Relaxed crystal structures

Ti6Ge3As2 (Ibam), relaxed in r2SCAN:
{"group": "Ibam", "cell": {"a": 7.912, "b": 16.803, "c": 5.2}, "sites": [["Ti", "8g", 0, 0.3062, 0.25], ["Ti", "8j", 0.1153, 0.1409, 0], ["Ti", "8j", 0.2433, 0.4364, 0], ["Ge", "4a", 0, 0, 0.25], ["Ge", "8j", 0.0928, 0.5675, 0], ["As", "8j", 0.1973, 0.791, 0]]}
